Relaxed structures from a DFT study of V on Cu's site at the 1/2⟨110⟩ edge dislocation in Cu (Fm-3m)

They can include metastable forms and reference structures, such as a clean host or a free molecule. Learned potentials proposed many of the starting structures, and made any amorphous part.

The defect in the dipole's cell (Cu743V, net moment 0.9 μB), relaxed in PBEsol with the first 500 atoms held:
744
Lattice="39.2928 0 0 0.0652 24.6673 2.1821 0 0 8.7284" pbc="T T T"
Cu 5.089 1.185 0.643
Cu 7.713 1.241 0.63
Cu 12.999 1.242 0.629
Cu 15.63 1.194 0.639
Cu 10.354 1.254 0.627
Cu 18.799 7.198 0.646
Cu 26.096 0.787 0.714
Cu 28.706 0.751 0.716
Cu 31.32 0.75 0.717
Cu 33.928 0.782 0.716
Cu 23.487 0.863 0.704
Cu 36.534 0.855 0.705
Cu 20.872 0.974 0.684
Cu 39.145 0.963 0.687
Cu 2.47 1.083 0.664
Cu 18.251 1.096 0.66
Cu 4.413 7.314 0.707
Cu 16.393 7.328 0.745
Cu 6.801 7.376 0.841
Cu 14.007 7.36 0.882
Cu 9.194 7.347 0.952
Cu 11.606 7.337 0.968
Cu 11.69 3.262 1.247
Cu 1.09 3.043 1.344
Cu 19.637 3.057 1.338
Cu 3.714 3.163 1.313
Cu 6.355 3.248 1.277
Cu 14.358 3.248 1.267
Cu 17.007 3.177 1.303
Cu 9.016 3.266 1.251
Cu 35.009 8.998 1.342
Cu 27.433 2.8 1.384
Cu 30.016 2.782 1.385
Cu 32.599 2.797 1.386
Cu 35.184 2.846 1.381
Cu 22.25 2.94 1.364
Cu 24.846 2.852 1.379
Cu 37.776 2.931 1.367
Cu 37.483 9.075 1.36
Cu 0.648 9.191 1.385
Cu 3.089 9.328 1.43
Cu 37.361 15.303 1.44
Cu 5.526 9.432 1.498
Cu 15.269 9.433 1.52
Cu 0.508 15.44 1.487
Cu 2.964 15.559 1.514
Cu 5.437 15.64 1.531
Cu 7.921 15.679 1.546
Cu 12.893 15.679 1.548
Cu 10.399 9.442 1.607
Cu 12.832 9.444 1.587
Cu 7.966 9.455 1.571
Cu 10.407 15.689 1.554
Cu 10.356 5.27 1.825
Cu 13.034 5.269 1.841
Cu 4.961 5.233 1.935
Cu 15.742 5.24 1.909
Cu 7.671 5.276 1.856
Cu 21.044 5.02 2.031
Cu 38.989 5.01 2.039
Cu 2.3 5.124 2.001
Cu 18.425 5.138 1.986
Cu 28.745 4.833 2.072
Cu 31.298 4.831 2.073
Cu 23.625 4.925 2.056
Cu 26.189 4.862 2.068
Cu 33.853 4.858 2.071
Cu 36.414 4.918 2.061
Cu 36.209 11.102 2.103
Cu 38.665 11.208 2.132
Cu 1.818 11.341 2.164
Cu 4.266 11.46 2.203
Cu 6.72 11.522 2.248
Cu 36.041 17.319 2.158
Cu 38.456 17.451 2.243
Cu 32.718 23.4 2.246
Cu 35.344 23.451 2.234
Cu 37.963 23.549 2.213
Cu 1.288 23.669 2.191
Cu 19.561 23.681 2.189
Cu 3.9 23.779 2.171
Cu 16.947 23.789 2.17
Cu 6.506 23.856 2.16
Cu 9.114 23.892 2.158
Cu 11.727 23.894 2.159
Cu 14.338 23.862 2.16
Cu 9.175 11.532 2.286
Cu 11.625 11.528 2.291
Cu 14.078 11.518 2.26
Cu 1.626 17.575 2.27
Cu 4.123 17.67 2.273
Cu 6.636 17.729 2.274
Cu 14.188 17.732 2.275
Cu 9.154 17.755 2.276
Cu 11.671 17.755 2.277
Cu 3.779 1.138 2.835
Cu 6.399 1.22 2.817
Cu 14.316 1.224 2.814
Cu 16.941 1.15 2.831
Cu 9.031 1.251 2.81
Cu 11.678 1.251 2.809
Cu 32.547 6.896 2.782
Cu 35.064 6.934 2.784
Cu 37.572 7.008 2.784
Cu 0.765 7.115 2.794
Cu 3.209 7.248 2.841
Cu 30.013 0.746 2.898
Cu 24.791 0.82 2.893
Cu 27.4 0.765 2.898
Cu 32.625 0.761 2.899
Cu 35.231 0.814 2.894
Cu 22.18 0.915 2.877
Cu 37.838 0.906 2.879
Cu 1.16 1.023 2.858
Cu 19.562 1.036 2.854
Cu 17.591 7.269 2.869
Cu 37.408 13.226 2.871
Cu 0.561 13.357 2.907
Cu 3.01 13.484 2.937
Cu 5.608 7.36 2.953
Cu 15.2 7.36 2.996
Cu 5.47 13.57 2.965
Cu 7.936 13.607 2.993
Cu 10.403 13.612 3.007
Cu 12.869 13.604 2.997
Cu 0.148 19.567 3.039
Cu 2.738 19.674 3.008
Cu 5.306 19.753 2.991
Cu 7.864 19.8 2.985
Cu 10.417 19.815 2.985
Cu 12.971 19.803 2.987
Cu 15.529 19.76 2.993
Cu 12.81 7.347 3.118
Cu 7.995 7.365 3.088
Cu 36.807 19.45 3.092
Cu 10.399 7.336 3.155
Cu 7.683 3.263 3.444
Cu 10.353 3.264 3.428
Cu 13.026 3.259 3.437
Cu 20.946 2.996 3.534
Cu 39.077 2.984 3.539
Cu 2.4 3.104 3.512
Cu 18.324 3.12 3.504
Cu 5.032 3.214 3.477
Cu 15.685 3.222 3.467
Cu 33.767 8.975 3.517
Cu 36.248 9.031 3.533
Cu 26.14 2.821 3.565
Cu 28.725 2.787 3.567
Cu 31.308 2.786 3.568
Cu 33.891 2.817 3.567
Cu 23.549 2.892 3.555
Cu 36.479 2.884 3.558
Cu 38.715 9.129 3.553
Cu 1.87 9.259 3.587
Cu 4.307 9.389 3.643
Cu 36.143 15.245 3.589
Cu 38.58 15.371 3.648
Cu 14.05 9.445 3.74
Cu 16.489 9.4 3.664
Cu 6.747 9.452 3.719
Cu 1.733 15.503 3.684
Cu 4.199 15.605 3.705
Cu 6.678 15.664 3.721
Cu 9.164 15.687 3.733
Cu 11.65 15.686 3.735
Cu 14.135 15.665 3.723
Cu 38.032 21.527 3.731
Cu 1.356 21.648 3.703
Cu 3.956 21.751 3.683
Cu 6.545 21.821 3.673
Cu 14.296 21.827 3.674
Cu 16.885 21.76 3.683
Cu 9.128 21.856 3.671
Cu 11.711 21.858 3.672
Cu 9.183 9.448 3.778
Cu 11.615 9.441 3.786
Cu 35.399 21.422 3.766
Cu 9.018 5.274 4.016
Cu 11.693 5.269 4.009
Cu 17.093 5.196 4.133
Cu 6.315 5.265 4.074
Cu 14.385 5.262 4.051
Cu 24.909 4.889 4.246
Cu 35.132 4.884 4.25
Cu 22.338 4.968 4.228
Cu 37.699 4.961 4.234
Cu 0.993 5.065 4.204
Cu 19.741 5.077 4.194
Cu 3.622 5.183 4.154
Cu 27.468 4.844 4.253
Cu 30.021 4.828 4.255
Cu 32.575 4.841 4.255
Cu 34.978 11.068 4.271
Cu 37.438 11.149 4.3
Cu 0.595 11.273 4.329
Cu 5.203 23.822 4.347
Cu 15.642 23.831 4.346
Cu 7.809 23.879 4.34
Cu 10.42 23.897 4.341
Cu 13.033 23.882 4.341
Cu 3.041 11.406 4.365
Cu 5.492 11.499 4.407
Cu 15.305 11.501 4.418
Cu 37.243 17.382 4.391
Cu 0.389 17.517 4.444
Cu 31.399 23.391 4.43
Cu 34.033 23.419 4.424
Cu 36.653 23.495 4.406
Cu 39.272 23.609 4.384
Cu 2.595 23.727 4.363
Cu 18.253 23.739 4.361
Cu 7.948 11.531 4.452
Cu 10.4 11.53 4.475
Cu 12.851 11.526 4.461
Cu 2.872 17.626 4.455
Cu 5.379 17.704 4.455
Cu 7.895 17.745 4.457
Cu 12.93 17.747 4.459
Cu 10.413 17.758 4.459
Cu 20.872 0.974 5.048
Cu 2.47 1.083 5.029
Cu 18.251 1.096 5.024
Cu 5.089 1.185 5.007
Cu 7.713 1.241 4.994
Cu 12.999 1.242 4.993
Cu 15.63 1.194 5.003
Cu 10.354 1.254 4.991
Cu 31.288 6.888 4.963
Cu 33.806 6.911 4.966
Cu 36.32 6.966 4.966
Cu 38.819 7.058 4.969
Cu 1.993 7.179 4.992
Cu 18.799 7.198 5.011
Cu 36.183 13.174 5.033
Cu 26.096 0.787 5.079
Cu 28.706 0.751 5.08
Cu 31.32 0.75 5.081
Cu 33.928 0.782 5.08
Cu 23.487 0.863 5.068
Cu 36.534 0.855 5.07
Cu 39.145 0.963 5.051
Cu 4.413 7.314 5.071
Cu 16.393 7.328 5.109
Cu 38.631 13.289 5.072
Cu 1.784 13.423 5.105
Cu 4.239 13.533 5.133
Cu 6.801 7.376 5.206
Cu 14.007 7.36 5.246
Cu 6.703 13.594 5.162
Cu 9.17 13.612 5.185
Cu 11.636 13.61 5.187
Cu 14.101 13.593 5.167
Cu 38.132 19.508 5.243
Cu 1.447 19.623 5.204
Cu 4.023 19.717 5.18
Cu 6.586 19.781 5.169
Cu 9.141 19.811 5.166
Cu 11.694 19.812 5.167
Cu 14.249 19.785 5.171
Cu 9.194 7.347 5.316
Cu 11.606 7.337 5.332
Cu 35.464 19.403 5.313
Cu 6.355 3.248 5.641
Cu 14.358 3.248 5.632
Cu 9.016 3.266 5.615
Cu 11.69 3.262 5.612
Cu 27.433 2.8 5.749
Cu 35.184 2.846 5.746
Cu 22.25 2.94 5.728
Cu 24.846 2.852 5.743
Cu 37.776 2.931 5.731
Cu 1.09 3.043 5.708
Cu 19.637 3.057 5.702
Cu 3.714 3.163 5.677
Cu 17.007 3.177 5.668
Cu 35.009 8.998 5.707
Cu 37.483 9.075 5.724
Cu 30.016 2.782 5.75
Cu 32.599 2.797 5.75
Cu 0.648 9.191 5.75
Cu 3.089 9.328 5.794
Cu 37.361 15.303 5.804
Cu 5.526 9.432 5.862
Cu 15.269 9.433 5.884
Cu 7.966 9.455 5.936
Cu 0.508 15.44 5.851
Cu 2.964 15.559 5.878
Cu 5.437 15.64 5.896
Cu 7.921 15.679 5.91
Cu 10.407 15.689 5.918
Cu 12.893 15.679 5.912
Cu 36.717 21.469 5.93
Cu 39.343 21.589 5.898
Cu 2.658 21.703 5.874
Cu 5.251 21.791 5.859
Cu 7.837 21.843 5.854
Cu 13.003 21.847 5.855
Cu 15.589 21.798 5.86
Cu 10.42 21.861 5.854
Cu 10.399 9.442 5.971
Cu 12.832 9.444 5.951
Cu 34.075 21.391 5.966
Cu 7.671 5.276 6.22
Cu 10.356 5.27 6.189
Cu 13.034 5.268 6.205
Cu 18.425 5.138 6.35
Cu 4.961 5.233 6.299
Cu 15.742 5.24 6.273
Cu 28.745 4.833 6.436
Cu 31.298 4.831 6.437
Cu 23.625 4.925 6.421
Cu 26.189 4.862 6.432
Cu 33.853 4.858 6.435
Cu 36.414 4.918 6.425
Cu 21.044 5.02 6.395
Cu 38.989 5.01 6.403
Cu 2.3 5.124 6.365
Cu 36.209 11.102 6.468
Cu 38.665 11.208 6.496
Cu 1.818 11.341 6.528
Cu 36.041 17.319 6.522
Cu 3.9 23.779 6.536
Cu 16.947 23.789 6.534
Cu 6.506 23.856 6.524
Cu 9.114 23.892 6.523
Cu 11.727 23.894 6.523
Cu 14.338 23.862 6.525
Cu 4.266 11.46 6.567
Cu 6.72 11.522 6.612
Cu 9.175 11.532 6.65
Cu 14.078 11.518 6.624
Cu 38.456 17.451 6.607
Cu 1.626 17.575 6.634
Cu 4.123 17.67 6.637
Cu 6.636 17.729 6.638
Cu 14.188 17.732 6.639
Cu 9.154 17.755 6.641
Cu 11.671 17.755 6.642
Cu 32.718 23.4 6.61
Cu 35.344 23.451 6.598
Cu 37.963 23.549 6.577
Cu 1.288 23.669 6.555
Cu 19.561 23.681 6.553
Cu 11.625 11.528 6.655
Cu 32.547 6.896 7.146
Cu 35.064 6.934 7.148
Cu 37.572 7.008 7.148
Cu 22.18 0.915 7.241
Cu 37.838 0.906 7.243
Cu 1.16 1.023 7.222
Cu 19.562 1.036 7.218
Cu 3.779 1.138 7.199
Cu 6.399 1.22 7.181
Cu 14.316 1.224 7.178
Cu 16.941 1.15 7.195
Cu 9.031 1.251 7.173
Cu 11.678 1.251 7.173
Cu 0.765 7.115 7.157
Cu 3.209 7.248 7.204
Cu 17.591 7.269 7.233
Cu 37.408 13.226 7.235
Cu 30.013 0.746 7.262
Cu 24.791 0.82 7.256
Cu 27.4 0.765 7.262
Cu 32.625 0.761 7.263
Cu 35.231 0.814 7.258
Cu 5.608 7.36 7.316
Cu 0.561 13.357 7.271
Cu 3.01 13.484 7.302
Cu 5.47 13.57 7.33
Cu 7.864 19.8 7.349
Cu 10.417 19.815 7.349
Cu 15.2 7.36 7.36
Cu 7.936 13.607 7.357
Cu 10.403 13.612 7.371
Cu 12.869 13.604 7.362
Cu 0.148 19.567 7.403
Cu 2.738 19.674 7.372
Cu 5.306 19.753 7.355
Cu 12.971 19.803 7.351
Cu 15.529 19.76 7.357
Cu 10.399 7.336 7.519
Cu 12.809 7.347 7.482
Cu 7.995 7.365 7.452
Cu 36.807 19.45 7.456
Cu 5.032 3.214 7.841
Cu 15.685 3.222 7.83
Cu 7.683 3.263 7.808
Cu 10.353 3.264 7.792
Cu 13.026 3.259 7.801
Cu 26.14 2.821 7.929
Cu 28.725 2.787 7.931
Cu 31.308 2.786 7.932
Cu 33.891 2.817 7.931
Cu 23.549 2.892 7.919
Cu 36.479 2.884 7.921
Cu 20.946 2.996 7.898
Cu 39.077 2.984 7.902
Cu 2.4 3.104 7.875
Cu 18.324 3.12 7.868
Cu 33.767 8.975 7.881
Cu 36.248 9.031 7.896
Cu 38.715 9.129 7.917
Cu 1.87 9.259 7.951
Cu 4.307 9.389 8.007
Cu 16.489 9.4 8.028
Cu 36.143 15.245 7.954
Cu 38.58 15.371 8.013
Cu 1.733 15.503 8.049
Cu 3.956 21.751 8.048
Cu 6.545 21.821 8.037
Cu 14.296 21.827 8.038
Cu 16.885 21.76 8.048
Cu 9.128 21.856 8.036
Cu 11.711 21.858 8.036
Cu 9.183 9.448 8.142
Cu 14.05 9.445 8.104
Cu 6.747 9.452 8.083
Cu 4.199 15.605 8.07
Cu 6.678 15.664 8.086
Cu 9.164 15.687 8.098
Cu 11.65 15.686 8.099
Cu 14.135 15.665 8.088
Cu 35.399 21.422 8.13
Cu 38.032 21.527 8.095
Cu 1.356 21.648 8.067
Cu 11.615 9.441 8.15
Cu 6.315 5.265 8.438
Cu 9.018 5.274 8.38
Cu 11.693 5.269 8.373
Cu 14.385 5.262 8.414
Cu 3.622 5.183 8.518
Cu 17.093 5.196 8.497
Cu 27.468 4.844 8.616
Cu 30.021 4.828 8.618
Cu 32.575 4.841 8.619
Cu 24.909 4.889 8.609
Cu 35.132 4.884 8.613
Cu 22.338 4.968 8.592
Cu 37.699 4.961 8.597
Cu 0.993 5.065 8.568
Cu 19.741 5.077 8.558
Cu 34.978 11.068 8.635
Cu 37.438 11.149 8.663
Cu 0.595 11.273 8.693
Cu 3.041 11.406 8.729
Cu 39.272 23.609 8.749
Cu 2.595 23.727 8.727
Cu 18.253 23.739 8.725
Cu 5.203 23.822 8.711
Cu 15.642 23.831 8.711
Cu 7.809 23.879 8.705
Cu 10.42 23.897 8.706
Cu 13.033 23.882 8.706
Cu 5.492 11.499 8.771
Cu 7.948 11.531 8.816
Cu 10.4 11.53 8.839
Cu 12.851 11.526 8.825
Cu 15.305 11.501 8.782
Cu 37.243 17.382 8.756
Cu 0.389 17.517 8.809
Cu 2.872 17.626 8.82
Cu 5.379 17.704 8.82
Cu 7.895 17.745 8.822
Cu 12.93 17.747 8.823
Cu 10.413 17.758 8.824
Cu 31.399 23.391 8.795
Cu 34.033 23.419 8.789
Cu 36.653 23.495 8.771
Cu 31.288 6.888 9.327
Cu 33.806 6.911 9.329
Cu 36.32 6.966 9.33
Cu 38.819 7.058 9.332
Cu 1.993 7.179 9.356
Cu 36.183 13.174 9.398
Cu 38.631 13.289 9.437
Cu 1.784 13.423 9.47
Cu 4.239 13.533 9.498
Cu 6.703 13.594 9.527
Cu 9.17 13.612 9.549
Cu 14.101 13.593 9.532
Cu 4.023 19.717 9.545
Cu 6.586 19.781 9.534
Cu 9.141 19.811 9.531
Cu 11.694 19.812 9.532
Cu 14.249 19.785 9.536
Cu 11.636 13.61 9.552
Cu 38.132 19.508 9.608
Cu 1.447 19.623 9.568
Cu 35.464 19.403 9.677
Cu 2.658 21.703 10.239
Cu 5.251 21.791 10.224
Cu 7.837 21.843 10.218
Cu 13.003 21.847 10.22
Cu 15.589 21.798 10.224
Cu 10.42 21.861 10.219
Cu 34.075 21.391 10.331
Cu 36.717 21.469 10.295
Cu 39.343 21.589 10.263
Cu 25.07 9.002 1.346
Cu 27.552 8.966 1.329
Cu 30.038 8.954 1.322
Cu 32.525 8.962 1.328
Cu 22.6 9.084 1.366
Cu 20.146 9.206 1.397
Cu 17.708 9.345 1.447
V 25.179 15.225 1.362
Cu 34.929 15.206 1.371
Cu 22.716 15.311 1.433
Cu 20.276 15.451 1.481
Cu 15.369 15.644 1.532
Cu 17.835 15.569 1.511
Cu 28.852 17.305 1.915
Cu 31.26 17.3 1.918
Cu 26.458 17.298 2.013
Cu 33.655 17.27 2.022
Cu 28.811 11.034 2.053
Cu 31.278 11.03 2.055
Cu 33.745 11.046 2.074
Cu 23.883 11.108 2.108
Cu 26.346 11.05 2.078
Cu 21.429 11.22 2.136
Cu 24.052 17.346 2.146
Cu 18.982 11.356 2.171
Cu 16.532 11.468 2.211
Cu 21.645 17.46 2.236
Cu 27.432 23.406 2.247
Cu 30.078 23.392 2.249
Cu 24.803 23.458 2.236
Cu 22.182 23.559 2.213
Cu 19.19 17.586 2.266
Cu 16.698 17.678 2.274
Cu 24.998 6.938 2.785
Cu 27.512 6.899 2.782
Cu 30.03 6.885 2.78
Cu 22.495 7.017 2.788
Cu 20.019 7.129 2.805
Cu 25.143 13.138 2.833
Cu 27.597 13.121 2.782
Cu 30.049 13.114 2.765
Cu 32.503 13.111 2.785
Cu 34.958 13.138 2.829
Cu 22.691 13.237 2.869
Cu 20.244 13.369 2.906
Cu 17.791 13.493 2.937
Cu 15.332 13.572 2.97
Cu 20.694 19.578 3.044
Cu 18.1 19.685 3.011
Cu 23.328 19.477 3.11
Cu 26.038 19.396 3.187
Cu 28.729 19.375 3.228
Cu 31.408 19.371 3.226
Cu 34.108 19.376 3.174
Cu 23.834 9.039 3.538
Cu 26.31 8.981 3.519
Cu 28.795 8.957 3.505
Cu 31.28 8.956 3.506
Cu 26.409 15.203 3.524
Cu 28.843 15.204 3.453
Cu 31.27 15.197 3.463
Cu 33.704 15.19 3.513
Cu 21.37 9.141 3.561
Cu 18.927 9.278 3.601
Cu 23.954 15.258 3.592
Cu 21.514 15.382 3.635
Cu 19.073 15.514 3.683
Cu 16.612 15.612 3.703
Cu 22.102 21.546 3.737
Cu 19.488 21.659 3.704
Cu 24.745 21.433 3.774
Cu 27.403 21.39 3.803
Cu 30.074 21.38 3.812
Cu 32.746 21.38 3.799
Cu 27.647 17.293 4.135
Cu 30.057 17.31 4.087
Cu 32.461 17.284 4.142
Cu 27.578 11.041 4.245
Cu 30.043 11.033 4.232
Cu 32.511 11.035 4.244
Cu 25.113 11.067 4.282
Cu 22.655 11.16 4.303
Cu 20.206 11.289 4.334
Cu 25.253 17.293 4.254
Cu 34.848 17.278 4.274
Cu 17.758 11.418 4.371
Cu 22.857 17.393 4.38
Cu 20.422 17.527 4.439
Cu 26.116 23.43 4.422
Cu 28.753 23.395 4.431
Cu 23.492 23.506 4.406
Cu 20.868 23.623 4.385
Cu 17.946 17.637 4.454
Cu 15.443 17.709 4.456
Cu 26.254 6.915 4.964
Cu 28.771 6.889 4.963
Cu 23.744 6.973 4.966
Cu 21.252 7.068 4.975
Cu 26.371 13.128 4.989
Cu 28.824 13.117 4.951
Cu 31.276 13.111 4.952
Cu 33.729 13.119 4.987
Cu 23.915 13.184 5.033
Cu 21.465 13.3 5.07
Cu 19.017 13.434 5.103
Cu 16.564 13.539 5.136
Cu 19.391 19.635 5.209
Cu 16.812 19.727 5.182
Cu 24.684 19.411 5.328
Cu 22.005 19.519 5.253
Cu 27.391 19.376 5.394
Cu 30.072 19.375 5.415
Cu 32.753 19.368 5.389
Cu 30.053 15.203 5.634
Cu 25.071 8.998 5.714
Cu 27.552 8.966 5.693
Cu 30.037 8.956 5.685
Cu 32.525 8.961 5.692
Cu 22.6 9.084 5.73
Cu 25.18 15.217 5.727
Cu 27.632 15.198 5.665
Cu 32.487 15.19 5.663
Cu 34.923 15.206 5.734
Cu 20.146 9.208 5.76
Cu 17.707 9.344 5.811
Cu 22.726 15.311 5.791
Cu 20.299 15.449 5.845
Cu 15.375 15.644 5.896
Cu 17.844 15.568 5.875
Cu 23.423 21.48 5.933
Cu 20.795 21.598 5.901
Cu 18.184 21.714 5.875
Cu 26.072 21.407 5.966
Cu 28.737 21.382 5.991
Cu 31.412 21.379 5.991
Cu 28.846 17.304 6.278
Cu 31.26 17.301 6.284
Cu 28.812 11.034 6.418
Cu 31.279 11.03 6.416
Cu 33.745 11.046 6.439
Cu 26.346 11.055 6.442
Cu 26.447 17.285 6.368
Cu 33.655 17.269 6.385
Cu 23.883 11.112 6.472
Cu 21.427 11.218 6.501
Cu 18.98 11.355 6.533
Cu 24.059 17.323 6.502
Cu 16.532 11.467 6.576
Cu 21.649 17.457 6.598
Cu 19.191 17.586 6.632
Cu 16.698 17.678 6.637
Cu 27.432 23.407 6.611
Cu 30.076 23.39 6.613
Cu 24.803 23.458 6.6
Cu 22.181 23.56 6.578
Cu 24.998 6.936 7.15
Cu 27.511 6.898 7.146
Cu 30.031 6.883 7.143
Cu 27.601 13.117 7.145
Cu 30.053 13.112 7.128
Cu 32.503 13.111 7.148
Cu 22.496 7.015 7.152
Cu 20.018 7.127 7.167
Cu 25.142 13.147 7.193
Cu 34.957 13.138 7.192
Cu 22.686 13.232 7.231
Cu 20.239 13.367 7.268
Cu 17.791 13.493 7.302
Cu 15.332 13.572 7.333
Cu 20.696 19.575 7.41
Cu 18.099 19.685 7.376
Cu 26.044 19.397 7.54
Cu 34.108 19.375 7.537
Cu 23.339 19.458 7.467
Cu 28.733 19.374 7.591
Cu 31.409 19.371 7.592
Cu 28.844 15.2 7.829
Cu 31.27 15.197 7.82
Cu 28.798 8.95 7.868
Cu 23.833 9.038 7.901
Cu 26.31 8.98 7.882
Cu 31.281 8.956 7.869
Cu 21.367 9.133 7.924
Cu 23.95 15.25 7.929
Cu 26.406 15.201 7.862
Cu 33.704 15.189 7.879
Cu 18.926 9.278 7.965
Cu 21.513 15.377 8.01
Cu 19.073 15.513 8.041
Cu 16.612 15.611 8.069
Cu 24.746 21.429 8.135
Cu 22.108 21.536 8.099
Cu 19.489 21.658 8.068
Cu 27.405 21.39 8.165
Cu 30.074 21.38 8.176
Cu 32.746 21.38 8.163
Cu 30.054 17.307 8.448
Cu 27.644 17.297 8.495
Cu 32.462 17.283 8.506
Cu 27.585 11.028 8.606
Cu 30.046 11.03 8.597
Cu 32.511 11.035 8.609
Cu 25.114 11.07 8.638
Cu 25.253 17.303 8.615
Cu 34.848 17.278 8.638
Cu 22.648 11.145 8.664
Cu 20.204 11.286 8.699
Cu 17.758 11.419 8.736
Cu 22.86 17.383 8.743
Cu 20.87 23.62 8.748
Cu 20.427 17.525 8.803
Cu 17.946 17.636 8.817
Cu 15.443 17.71 8.82
Cu 26.115 23.427 8.788
Cu 28.753 23.395 8.796
Cu 23.492 23.503 8.771
Cu 26.254 6.915 9.329
Cu 28.77 6.889 9.328
Cu 23.744 6.973 9.331
Cu 21.253 7.068 9.34
Cu 26.378 13.115 9.344
Cu 28.828 13.113 9.314
Cu 31.276 13.111 9.317
Cu 33.729 13.118 9.351
Cu 23.908 13.171 9.39
Cu 21.462 13.296 9.432
Cu 19.018 13.435 9.469
Cu 16.564 13.539 9.499
Cu 16.812 19.727 9.547
Cu 22.008 19.517 9.617
Cu 19.392 19.635 9.57
Cu 24.686 19.418 9.69
Cu 27.397 19.386 9.757
Cu 30.067 19.373 9.779
Cu 32.753 19.367 9.754
Cu 27.64 15.2 10.022
Cu 30.075 15.201 9.998
Cu 32.495 15.19 10.028
Cu 18.184 21.714 10.238
Cu 26.072 21.404 10.334
Cu 23.425 21.478 10.299
Cu 20.794 21.6 10.264
Cu 28.741 21.387 10.358
Cu 31.41 21.377 10.354
